Relaxed structures from a DFT study of these cases:
- HfCl4 adsorbed on a full inhibitor layer of butyltrihydroxysilane (bound by Si(nBu)(OH)3 + NH2* → SiC4H11O3* + NH3; 3.4 per nm²) on amorphous Si3N4 with 4.3 NH2 and 4.3 NH per nm²
- the reaction [C4H10O3Si]H* + HfCl4 → [C4H10O3Si]HfCl3* + HCl at a full inhibitor layer of butyltrihydroxysilane (bound by Si(nBu)(OH)3 + NH2* → SiC4H11O3* + NH3; 3.4 per nm²) on amorphous Si3N4 with 4.3 NH2 and 4.3 NH per nm²
- the reaction N-H* + HfCl4 → N-HfCl3* + HCl at a full inhibitor layer of butyltrihydroxysilane (bound by Si(nBu)(OH)3 + NH2* → SiC4H11O3* + NH3; 3.4 per nm²) on amorphous Si3N4 with 4.3 NH2 and 4.3 NH per nm²
- HfCl4 adsorbed on a full inhibitor layer of butyltrihydroxysilane (bound by Si(nBu)(OH)3 + NH2* → SiC4H11O3* + NH3; 3.4 per nm²), less one molecule per cell, on amorphous Si3N4 with 4.3 NH2 and 4.3 NH per nm²
- the reaction N-H* + HfCl4 → N-HfCl3* + HCl at a full inhibitor layer of butyltrihydroxysilane (bound by Si(nBu)(OH)3 + NH2* → SiC4H11O3* + NH3; 3.4 per nm²), less one molecule per cell, on amorphous Si3N4 with 4.3 NH2 and 4.3 NH per nm²
- the reaction [C4H10O3Si]H* + HfCl4 → [C4H10O3Si]HfCl3* + HCl at a full inhibitor layer of butyltrihydroxysilane (bound by Si(nBu)(OH)3 + NH2* → SiC4H11O3* + NH3; 3.4 per nm²), less one molecule per cell, on amorphous Si3N4 with 4.3 NH2 and 4.3 NH per nm²

They can include metastable forms and reference structures, such as a clean host or a free molecule. Learned potentials proposed many of the starting structures, and made any amorphous part.

A slab (C16Cl3H63HfN42O12Si35), relaxed in r2SCAN+rVV10 with the first 39 atoms held:
172
Lattice="10.7284 0 0 0.5929 10.8538 0 0 0 30" pbc="T T F"
H 2.188 4.547 6
H 5.754 2.33 6.18
H 10.494 4.261 6.169
H 3.997 7.335 6.398
H 6.981 8.052 6.418
H 3.483 2.948 6.589
H 6.258 10.457 6.727
H 5.228 4.859 6.786
Si 1.007 4.577 6.898
H 1.956 8.568 7.009
H 10.335 1.802 7.178
N 3.734 6.919 7.282
Si 5.192 1.868 7.478
N 3.711 2.662 7.536
N 8.811 6.255 7.483
H 2.967 10.382 7.474
N 5.474 0.144 7.553
H 8.732 0.884 7.606
H 11.187 8.916 7.608
N 0.959 6.191 7.706
Si 7.428 7.49 7.714
N 8.138 0.096 7.828
Si 4.791 5.75 7.882
Si 2.231 7.385 7.867
N 10.335 8.554 8.019
N 1.193 3.546 8.275
Si 10.277 6.88 8.401
N 3.258 10.443 8.433
Si 10.619 2.415 8.501
N 6.178 6.616 8.522
Si 6.697 0.455 8.707
N 6.376 2.136 8.839
Si 2.889 3.427 8.774
Si 9.291 9.658 8.783
Si 8.696 4.95 8.914
N 7.897 8.588 8.904
N 9.094 3.269 8.985
N 3.942 4.813 9.137
N 2.371 7.853 9.543
N 0.553 1.143 9.55
Si 2.269 0.796 9.617
Si 3.479 9.259 9.633
Si 7.488 3.031 9.842
N 9.788 5.979 9.782
N 7.275 4.745 9.891
N 3.1 2.258 9.989
N 4.982 8.651 10.007
Si 6.639 8.934 10.033
Si 6.422 6.201 10.221
N 7.106 10.54 10.336
N 9.643 10.54 10.292
Si 3.93 5.073 10.828
N 3.406 10.553 10.828
Si 10.518 0.278 10.869
Si 1.977 7.05 11.094
N 5.003 6.273 11.227
N 6.958 7.627 11.152
N 2.308 5.331 11.285
Si 10.015 5.757 11.442
N 7.753 2.467 11.466
Si 8.433 10.334 11.496
Si 3.662 2.446 11.619
Si 4.774 7.938 11.616
N 0.971 9.694 11.582
N 4.65 3.79 11.652
N 10.493 4.107 11.747
N 0.393 7.047 11.74
N 3.065 7.972 12.133
N 4.744 1.258 12.205
N 10.454 1.364 12.232
Si 9.4 2.789 12.274
Si 1.397 4.24 12.325
N 8.991 8.844 12.284
Si 4.389 10.708 12.268
Si 10.656 8.566 12.389
N 2.195 2.7 12.523
N 8.694 6.029 12.488
Si 6.457 1.734 12.553
H 4.958 4.065 12.582
Si 7.925 7.534 12.562
N 5.26 9.28 12.629
Si 2.172 9.368 12.771
N 7.375 0.344 12.883
H 8.462 5.27 13.128
Si 1.231 1.429 13.166
N 2.919 10.85 13.337
H 5.568 9.134 13.585
O 1.252 4.888 13.822
N 0.919 8.782 13.839
H 8.017 10.688 13.761
O 6.243 2.669 13.868
N 9.055 3.297 13.88
H 3.174 6.942 13.853
O 7.221 7.671 14.042
H 9.911 3.615 14.324
H 8.634 2.61 14.499
H 1.069 7.989 14.454
O 0.785 1.84 14.683
O 3.044 6.636 14.767
H 9.644 6.353 14.905
H 3.228 3.146 14.982
O 3.497 4.069 15.018
Si 2.315 5.208 15.034
H 11.237 9.848 14.959
O 9.613 7.283 15.148
H 2.398 0.014 15.215
Si 8.132 7.972 15.403
Si 6.237 2.442 15.494
O 8.43 9.59 15.452
H 9.355 9.877 15.632
O 10.958 10.485 15.714
H 5.721 4.767 15.768
H 7.482 0.584 15.935
O 4.896 1.579 15.921
O 7.557 1.55 15.883
Si 0.586 0.908 16.017
Cl 4.751 9.049 16.012
O 2.185 0.326 16.146
C 6.334 4.068 16.342
H 7.373 4.417 16.266
H 0.616 4.515 16.633
C 1.391 5.293 16.629
H 0.853 6.248 16.667
H 6.723 6.548 16.841
C 7.407 7.385 16.992
Hf 4.158 0.298 17.137
H 9.922 2.511 17.12
H 6.8 8.201 17.385
C 10.725 1.849 17.468
H 0.805 2.492 17.83
C 5.894 4.034 17.813
H 2.788 4.169 17.837
H 3.08 5.893 17.845
H 8.98 6.093 17.764
H 4.963 3.464 17.914
C 2.281 5.14 17.866
C 8.478 7.03 18.036
H 9.269 7.793 18.048
H 5.643 5.047 18.148
H 9.246 0.517 18.304
H 7.257 2.464 18.385
Cl 6.67 10.664 18.428
C 10.198 0.965 18.61
C 6.946 3.449 18.747
H 7.841 4.082 18.706
H 0.156 0.132 18.799
Cl 2.986 1.246 18.965
H 0.702 4.517 19.177
C 1.51 5.259 19.173
H 1.018 6.237 19.214
H 7.037 6.219 19.406
C 7.885 6.91 19.437
H 9.391 2.627 19.705
H 7.474 7.883 19.726
C 10.009 1.745 19.905
H 0.256 2.119 20.236
H 5.594 2.654 20.237
C 6.447 3.336 20.18
H 9.295 5.456 20.218
H 2.864 4.073 20.379
C 2.397 5.061 20.394
H 3.199 5.804 20.419
C 8.891 6.438 20.477
H 6.121 4.307 20.561
H 9.735 7.129 20.551
H 8.378 0.559 20.694
H 7.221 2.956 20.849
C 9.37 0.902 20.998
H 9.978 0.021 21.214
H 1.829 5.15 21.322
H 8.436 6.359 21.466
H 9.26 1.465 21.927

A slab (C12Cl4H55HfN43O9Si34), relaxed in r2SCAN+rVV10 with the first 39 atoms held:
158
Lattice="10.7284 0 0 0.5929 10.8538 0 0 0 27.5" pbc="T T F"
H 2.188 4.547 6
H 5.754 2.33 6.18
H 10.494 4.261 6.169
H 3.997 7.335 6.398
H 6.981 8.052 6.417
H 3.483 2.948 6.589
H 6.258 10.457 6.727
H 5.228 4.859 6.786
Si 1.007 4.577 6.898
H 1.956 8.568 7.009
H 10.335 1.802 7.178
N 3.734 6.919 7.282
Si 5.192 1.868 7.478
N 3.711 2.662 7.536
N 8.811 6.255 7.483
H 2.967 10.382 7.474
N 5.474 0.144 7.553
H 8.732 0.884 7.605
H 11.187 8.916 7.608
N 0.959 6.191 7.706
Si 7.428 7.49 7.714
N 8.138 0.096 7.828
Si 4.791 5.75 7.882
Si 2.231 7.385 7.867
N 10.335 8.554 8.019
N 1.193 3.546 8.275
Si 10.277 6.88 8.401
N 3.258 10.443 8.433
Si 10.619 2.415 8.501
N 6.178 6.616 8.522
Si 6.697 0.455 8.707
N 6.376 2.136 8.839
Si 2.889 3.427 8.774
Si 9.291 9.658 8.783
Si 8.696 4.95 8.914
N 7.897 8.588 8.904
N 9.094 3.269 8.985
N 3.942 4.813 9.137
N 2.371 7.853 9.543
Si 2.268 0.794 9.612
N 0.552 1.142 9.551
Si 3.489 9.262 9.628
Si 7.502 3.028 9.842
N 9.793 5.961 9.798
N 7.27 4.74 9.888
N 3.081 2.268 9.995
N 4.984 8.639 9.996
Si 6.642 8.929 10.037
Si 6.417 6.198 10.217
N 7.103 10.54 10.338
N 9.641 10.554 10.301
Si 3.901 5.1 10.812
N 3.438 10.562 10.8
Si 10.533 0.264 10.877
Si 1.955 7.067 11.099
N 6.984 7.604 11.119
N 4.99 6.284 11.214
N 2.281 5.338 11.285
N 7.79 2.472 11.466
Si 10.006 5.761 11.473
Si 8.424 10.368 11.511
Si 3.65 2.451 11.608
Si 4.751 7.944 11.61
N 0.967 9.664 11.568
N 4.603 3.826 11.676
N 11.105 7.051 11.755
N 10.499 4.134 11.895
N 4.747 1.284 12.19
N 3.046 7.971 12.155
N 10.506 1.346 12.251
Si 9.44 2.74 12.312
N 8.957 8.869 12.294
Si 4.381 10.714 12.264
Si 1.433 4.256 12.393
Si 10.621 8.577 12.386
Si 6.446 1.759 12.546
N 8.681 6.051 12.525
N 2.226 2.696 12.587
H 4.699 4.203 12.614
Si 7.891 7.552 12.56
N 5.265 9.288 12.593
Si 2.135 9.361 12.81
N 7.379 0.393 12.91
Si 1.275 1.377 13.23
N 2.916 10.822 13.269
H 8.642 5.48 13.361
H 5.632 9.157 13.525
H 3.437 6.804 13.618
H 6.025 3.779 13.654
H 7.935 10.695 13.774
N 6.336 2.855 13.942
O 1.509 4.875 13.92
N 0.839 8.813 13.85
N 9.083 3.01 13.991
O 7.059 7.664 13.952
H 7.34 3.058 14.17
H 3.188 2.994 14.332
O 3.802 6.169 14.27
H 9.758 3.613 14.448
H 9.042 2.149 14.535
H 0.946 8.097 14.559
O 0.936 1.748 14.772
O 3.643 3.619 14.939
Si 2.782 5.095 14.934
H 10.851 10.064 15.021
Cl 4.584 0.544 15.293
O 8.163 9.595 15.263
Si 7.48 8.136 15.489
O 10.575 10.751 15.678
H 8.904 9.983 15.758
H 5.154 8.659 15.9
O 8.652 7.122 16.032
Si 0.53 0.838 16.103
Hf 5.39 2.665 16.087
H 0.626 6.843 16.135
Cl 6.227 4.913 16.219
H 2.649 0.091 16.304
H 8.334 6.31 16.443
H 2.16 7.648 16.502
C 5.959 8.274 16.539
O 2.333 10.673 16.491
C 2.243 5.484 16.639
C 1.503 6.818 16.794
Cl 7.381 1.727 16.915
H 5.623 7.284 16.854
H 1.612 4.66 16.993
H 10.031 2.689 17.108
H 3.13 5.47 17.283
H 6.449 10.181 17.438
C 10.816 2.005 17.454
H 0.976 2.621 17.64
H 10.337 8.603 17.701
C 6.136 9.184 17.762
Cl 4.041 2.677 18.021
C 1.02 7.05 18.224
H 1.174 9.205 18.238
H 8.123 8.535 18.284
H 5.167 9.315 18.258
C 11.149 8.435 18.412
H 11.013 6.276 18.475
H 9.553 0.646 18.577
C 10.386 1.335 18.763
C 7.151 8.664 18.773
H 1.862 6.908 18.91
H 0.481 0.721 19.143
H 6.852 7.668 19.119
H 9.142 2.945 19.441
H 10.749 8.569 19.419
H 7.603 10.604 19.612
C 9.973 2.343 19.828
H 10.803 3.037 20.002
C 7.309 9.609 19.956
H 6.37 9.716 20.503
H 8.068 9.257 20.657
H 8.718 1.009 20.985
C 9.566 1.68 21.136
H 10.387 1.086 21.544
H 9.279 2.415 21.888

A slab (C12Cl4H55HfN43O9Si34), relaxed in r2SCAN+rVV10 with the first 39 atoms held:
158
Lattice="10.7284 0 0 0.5929 10.8538 0 0 0 27.5" pbc="T T F"
H 2.188 4.547 6
H 5.754 2.33 6.18
H 10.494 4.261 6.169
H 3.997 7.335 6.398
H 6.981 8.052 6.417
H 3.483 2.948 6.589
H 6.258 10.457 6.727
H 5.228 4.859 6.786
Si 1.007 4.577 6.898
H 1.956 8.568 7.009
H 10.335 1.802 7.178
N 3.734 6.919 7.282
Si 5.192 1.868 7.478
N 3.711 2.662 7.536
N 8.811 6.255 7.483
H 2.967 10.382 7.474
N 5.474 0.144 7.553
H 8.732 0.884 7.605
H 11.187 8.916 7.608
N 0.959 6.191 7.706
Si 7.428 7.49 7.714
N 8.138 0.096 7.828
Si 4.791 5.75 7.882
Si 2.231 7.385 7.867
N 10.335 8.554 8.019
N 1.193 3.546 8.275
Si 10.277 6.88 8.401
N 3.258 10.443 8.433
Si 10.619 2.415 8.501
N 6.178 6.616 8.522
Si 6.697 0.455 8.707
N 6.376 2.136 8.839
Si 2.889 3.427 8.774
Si 9.291 9.658 8.783
Si 8.696 4.95 8.914
N 7.897 8.588 8.904
N 9.094 3.269 8.985
N 3.942 4.813 9.137
N 2.371 7.853 9.543
Si 2.27 0.794 9.619
N 0.549 1.141 9.555
Si 3.483 9.261 9.632
Si 7.494 3.029 9.844
N 9.799 5.967 9.784
N 7.277 4.745 9.896
N 3.084 2.258 9.995
N 4.98 8.637 9.998
Si 6.635 8.934 10.028
Si 6.415 6.198 10.216
N 7.102 10.54 10.337
N 9.642 10.544 10.298
Si 3.927 5.074 10.827
N 3.428 10.555 10.818
Si 10.523 0.271 10.875
Si 1.98 7.051 11.099
N 6.969 7.618 11.126
N 5.003 6.273 11.235
N 2.304 5.328 11.291
Si 10.031 5.752 11.445
N 7.789 2.461 11.462
Si 8.426 10.354 11.502
Si 3.669 2.44 11.619
N 4.648 3.78 11.601
Si 4.759 7.94 11.614
N 0.971 9.683 11.583
N 0.395 7.047 11.746
N 10.512 4.111 11.796
N 3.062 7.971 12.138
N 4.744 1.262 12.244
N 10.476 1.352 12.254
Si 9.42 2.77 12.267
Si 1.426 4.234 12.348
N 8.984 8.854 12.284
Si 4.38 10.711 12.286
Si 10.646 8.569 12.379
H 5.048 4.007 12.512
N 8.717 6.042 12.5
Si 7.924 7.537 12.526
Si 6.457 1.769 12.578
N 2.212 2.691 12.56
N 5.247 9.277 12.625
Si 2.167 9.352 12.785
N 7.375 0.364 12.897
H 8.433 5.27 13.096
Si 1.263 1.385 13.182
N 2.906 10.827 13.311
H 5.755 9.179 13.493
N 6.207 2.888 13.826
N 0.892 8.772 13.849
H 7.964 10.705 13.776
N 9.036 3.259 13.883
O 1.342 4.867 13.877
H 4.026 6.219 13.981
O 7.151 7.679 13.965
H 6.903 3.547 14.132
H 9.862 3.578 14.378
O 3.933 5.355 14.398
H 1.001 7.957 14.443
H 8.567 2.573 14.462
H 5.49 2.714 14.517
O 0.826 1.799 14.724
H 9.45 6.322 14.905
Si 2.473 5.024 15.05
H 0.561 9.85 15.006
H 2.052 2.845 15.218
O 9.433 7.21 15.274
Si 7.964 7.955 15.39
O 8.301 9.547 15.502
O 2.639 3.478 15.7
H 9.211 9.832 15.697
O 11.021 10.442 15.797
H 3.244 7.88 15.928
Cl 4.5 0.891 15.95
H 0.976 6.705 15.989
Si 0.293 1.054 16.101
C 1.896 6.216 16.33
H 8.874 2.103 16.438
H 6.447 6.395 16.464
C 6.861 7.372 16.743
H 6.007 8.063 16.745
C 2.926 7.257 16.778
H 2.179 0.111 16.9
O 1.712 0.952 17.027
C 9.792 2.046 17.035
H 3.83 6.75 17.13
H 10.141 3.074 17.18
H 1.59 5.629 17.203
Hf 3.463 2.428 17.543
Cl 5.098 4.121 17.463
H 1.548 8.744 17.493
H 9.367 6.4 17.62
H 3.998 9.61 17.682
C 2.387 8.154 17.884
H 8.093 5.248 17.989
C 7.477 7.299 18.148
H 9.148 0.365 18.244
C 8.532 6.205 18.3
C 9.445 1.411 18.392
H 7.914 8.269 18.416
H 7.439 2.184 18.451
C 3.461 9.059 18.464
H 1.969 7.525 18.677
Cl 1.744 3.55 18.761
H 6.68 7.117 18.877
H 10.336 1.398 19.027
H 4.222 8.477 18.99
C 8.319 2.152 19.104
H 3.056 9.784 19.17
H 8.626 3.192 19.261
Cl 4.274 1.25 19.391
C 9.055 6.093 19.726
H 9.832 5.33 19.809
H 9.487 7.041 20.057
H 7.603 0.487 20.292
C 7.949 1.514 20.434
H 8.254 5.833 20.421
H 7.146 2.064 20.926
H 8.807 1.489 21.11

A slab (C12Cl4H55HfN43O9Si34), relaxed in r2SCAN+rVV10 with the first 39 atoms held:
158
Lattice="10.7284 0 0 0.5929 10.8538 0 0 0 27.5" pbc="T T F"
H 2.188 4.547 6
H 5.754 2.33 6.18
H 10.494 4.261 6.169
H 3.997 7.335 6.398
H 6.981 8.052 6.417
H 3.483 2.948 6.589
H 6.258 10.457 6.727
H 5.228 4.859 6.786
Si 1.007 4.577 6.898
H 1.956 8.568 7.009
H 10.335 1.802 7.178
N 3.734 6.919 7.282
Si 5.192 1.868 7.478
N 3.711 2.662 7.536
N 8.811 6.255 7.483
H 2.967 10.382 7.474
N 5.474 0.144 7.553
H 8.732 0.884 7.605
H 11.187 8.916 7.608
N 0.959 6.191 7.706
Si 7.428 7.49 7.714
N 8.138 0.096 7.828
Si 4.791 5.75 7.882
Si 2.231 7.385 7.867
N 10.335 8.554 8.019
N 1.193 3.546 8.275
Si 10.277 6.88 8.401
N 3.258 10.443 8.433
Si 10.619 2.415 8.501
N 6.178 6.616 8.522
Si 6.697 0.455 8.707
N 6.376 2.136 8.839
Si 2.889 3.427 8.774
Si 9.291 9.658 8.783
Si 8.696 4.95 8.914
N 7.897 8.588 8.904
N 9.094 3.269 8.985
N 3.942 4.813 9.137
N 2.371 7.853 9.543
N 0.551 1.142 9.55
Si 2.268 0.794 9.612
Si 3.488 9.263 9.629
Si 7.501 3.029 9.842
N 9.795 5.959 9.797
N 7.269 4.741 9.885
N 3.081 2.268 9.995
N 4.983 8.64 9.998
Si 6.641 8.929 10.036
Si 6.416 6.199 10.216
N 7.103 10.541 10.338
N 9.64 10.555 10.301
Si 3.901 5.1 10.812
N 3.438 10.563 10.8
Si 10.532 0.264 10.876
Si 1.956 7.067 11.099
N 6.984 7.605 11.117
N 4.989 6.285 11.212
N 2.282 5.339 11.287
N 7.789 2.472 11.467
Si 10.009 5.759 11.471
Si 8.423 10.367 11.511
Si 3.651 2.451 11.608
Si 4.751 7.945 11.612
N 0.967 9.665 11.568
N 4.606 3.825 11.674
N 11.106 7.051 11.754
N 10.501 4.134 11.898
N 4.746 1.284 12.194
N 10.506 1.346 12.247
N 3.046 7.971 12.156
Si 9.439 2.74 12.312
N 8.956 8.869 12.295
Si 4.379 10.714 12.264
Si 1.435 4.258 12.398
Si 10.621 8.577 12.383
Si 6.445 1.757 12.548
N 8.685 6.049 12.521
N 2.228 2.697 12.589
H 4.708 4.203 12.61
Si 7.892 7.548 12.555
N 5.265 9.289 12.596
Si 2.133 9.362 12.811
N 7.379 0.391 12.91
Si 1.274 1.379 13.227
H 8.633 5.471 13.35
N 2.915 10.823 13.271
H 5.615 9.158 13.534
H 3.451 6.801 13.615
H 6.011 3.767 13.674
N 0.836 8.815 13.85
H 7.929 10.692 13.772
O 1.514 4.877 13.925
O 7.059 7.646 13.944
N 6.333 2.843 13.952
N 9.078 3.006 13.991
H 7.337 3.053 14.176
H 3.194 2.997 14.329
O 3.821 6.155 14.253
H 9.036 2.142 14.529
H 9.756 3.603 14.451
H 0.941 8.102 14.562
O 0.923 1.757 14.763
O 3.646 3.617 14.944
Si 2.794 5.097 14.932
H 10.831 10.07 15.007
Cl 4.57 0.534 15.316
O 8.109 9.606 15.274
Si 7.433 8.141 15.484
O 10.549 10.76 15.657
H 8.872 9.971 15.753
H 5.115 8.759 15.881
Si 0.502 0.847 16.088
Hf 5.386 2.652 16.1
O 8.589 7.16 16.105
Cl 6.255 4.889 16.234
H 0.61 6.818 16.175
H 2.616 0.099 16.255
H 8.27 6.322 16.459
H 2.14 7.665 16.463
C 5.88 8.249 16.478
O 2.306 10.683 16.472
C 2.277 5.505 16.641
H 5.482 7.249 16.66
C 1.515 6.826 16.798
Cl 7.355 1.692 16.94
H 1.675 4.675 17.027
H 9.992 2.689 17.095
H 3.182 5.521 17.262
C 10.779 2.008 17.441
H 0.934 2.628 17.638
H 6.445 10.004 17.613
H 10.231 8.477 17.801
C 6.071 8.992 17.805
Cl 4.023 2.691 18.024
H 4 9.532 18.003
H 1.063 9.233 18.137
C 1.094 7.077 18.244
C 11.126 8.417 18.425
H 6.844 8.492 18.404
H 9.531 0.611 18.53
H 0.439 6.258 18.565
C 4.784 9.077 18.618
C 10.339 1.32 18.738
H 4.438 8.061 18.846
H 1.983 7.027 18.882
H 0.442 0.725 19.133
H 9.061 2.916 19.381
H 10.825 8.575 19.462
H 4.67 0.043 19.687
C 9.872 2.309 19.799
C 4.954 9.872 19.904
H 10.691 3 20.028
H 5.715 9.423 20.547
H 4.023 9.919 20.472
H 8.557 0.954 20.86
C 9.398 1.62 21.07
H 10.195 1.016 21.511
H 9.072 2.341 21.821

A slab (C12H55N43O9Si34), relaxed in r2SCAN+rVV10 with the first 39 atoms held:
153
Lattice="10.7284 0 0 0.5929 10.8538 0 0 0 27.5" pbc="T T F"
H 2.188 4.547 6
H 5.754 2.33 6.18
H 10.494 4.261 6.169
H 3.997 7.335 6.398
H 6.981 8.052 6.417
H 3.483 2.948 6.589
H 6.258 10.457 6.727
H 5.228 4.859 6.786
Si 1.007 4.577 6.898
H 1.956 8.568 7.009
H 10.335 1.802 7.178
N 3.734 6.919 7.282
Si 5.192 1.868 7.478
N 3.711 2.662 7.536
N 8.811 6.255 7.483
H 2.967 10.382 7.474
N 5.474 0.144 7.553
H 8.732 0.884 7.605
H 11.187 8.916 7.608
N 0.959 6.191 7.706
Si 7.428 7.49 7.714
N 8.138 0.096 7.828
Si 4.791 5.75 7.882
Si 2.231 7.385 7.867
N 10.335 8.554 8.019
N 1.193 3.546 8.275
Si 10.277 6.88 8.401
N 3.258 10.443 8.433
Si 10.619 2.415 8.501
N 6.178 6.616 8.522
Si 6.697 0.455 8.707
N 6.376 2.136 8.839
Si 2.889 3.427 8.774
Si 9.291 9.658 8.783
Si 8.696 4.95 8.914
N 7.897 8.588 8.904
N 9.094 3.269 8.985
N 3.942 4.813 9.137
N 2.371 7.853 9.543
N 0.545 1.136 9.549
Si 2.263 0.794 9.616
Si 3.485 9.261 9.632
Si 7.497 3.028 9.846
N 9.793 5.965 9.787
N 7.275 4.743 9.892
N 3.076 2.26 9.999
N 4.981 8.637 10
Si 6.638 8.931 10.032
Si 6.42 6.198 10.217
N 7.1 10.54 10.337
N 9.643 10.533 10.303
Si 3.923 5.081 10.824
N 3.42 10.557 10.818
Si 10.522 0.273 10.879
Si 1.974 7.053 11.089
N 6.981 7.614 11.126
N 5.004 6.274 11.229
N 2.301 5.331 11.287
N 7.795 2.462 11.462
Si 10.024 5.754 11.451
Si 8.424 10.356 11.508
Si 3.657 2.443 11.621
N 4.634 3.785 11.605
Si 4.761 7.936 11.615
N 0.968 9.687 11.596
N 0.388 7.053 11.721
N 10.509 4.12 11.824
N 3.054 7.971 12.142
N 10.482 1.359 12.243
N 4.73 1.271 12.264
Si 9.421 2.767 12.281
N 8.974 8.862 12.313
Si 4.372 10.711 12.277
Si 1.424 4.252 12.373
Si 10.639 8.563 12.374
H 5.106 4.008 12.479
N 8.719 6.049 12.518
Si 7.919 7.535 12.546
Si 6.454 1.776 12.578
N 2.209 2.694 12.577
N 5.248 9.283 12.609
Si 2.149 9.353 12.808
N 7.37 0.376 12.894
Si 1.248 1.392 13.214
H 8.563 5.348 13.234
N 2.919 10.821 13.329
H 5.74 9.176 13.482
H 3.32 6.866 13.7
N 6.235 2.889 13.834
N 0.868 8.752 13.85
H 7.923 10.709 13.768
N 9.051 3.201 13.921
O 1.397 4.91 13.877
O 7.093 7.646 13.946
H 6.981 3.502 14.124
H 5.402 2.961 14.4
H 3.137 3.091 14.442
H 9.889 3.529 14.391
H 8.667 2.445 14.48
H 1.012 7.973 14.484
O 3.493 6.427 14.555
O 0.817 1.755 14.739
H 10.88 9.917 14.89
O 3.536 3.781 14.993
Si 2.598 5.136 14.987
Si 7.403 8.156 15.487
O 7.925 9.695 15.469
O 10.502 10.617 15.501
H 8.859 9.962 15.607
H 5.02 8.498 15.741
H 2.901 10.73 15.93
Si 0.315 0.832 16.015
O 8.621 7.254 16.118
H 8.503 6.304 16.162
H 0.405 6.914 16.239
H 5.496 6.986 16.419
C 5.791 8.042 16.376
O 1.637 0.059 16.596
H 1.988 7.582 16.623
C 1.921 5.426 16.678
H 9.473 2.485 16.846
H 1.215 4.622 16.918
C 1.275 6.796 16.897
C 10.281 1.902 17.308
H 2.757 5.298 17.379
H 0.299 2.631 17.642
H 5.991 9.733 17.703
C 5.744 8.668 17.772
H 3.612 8.925 17.767
H 10.149 8.619 17.893
H 9.007 0.379 18.17
C 0.82 7.029 18.333
H 1.042 9.177 18.298
H 6.514 8.221 18.414
C 4.377 8.506 18.43
C 9.73 1.128 18.511
H 4.152 7.437 18.52
C 11.007 8.435 18.543
H 10.787 6.284 18.596
H 10.542 0.568 18.987
H 1.668 6.85 19.005
H 8.253 2.584 19.073
C 9.067 2.025 19.549
H 10.692 8.599 19.576
H 4.469 10.249 19.711
C 4.283 9.176 19.793
H 9.791 2.772 19.893
H 3.292 9.044 20.232
H 7.779 0.511 20.412
H 5.016 8.762 20.49
C 8.528 1.237 20.735
H 9.33 0.685 21.231
H 8.064 1.889 21.476
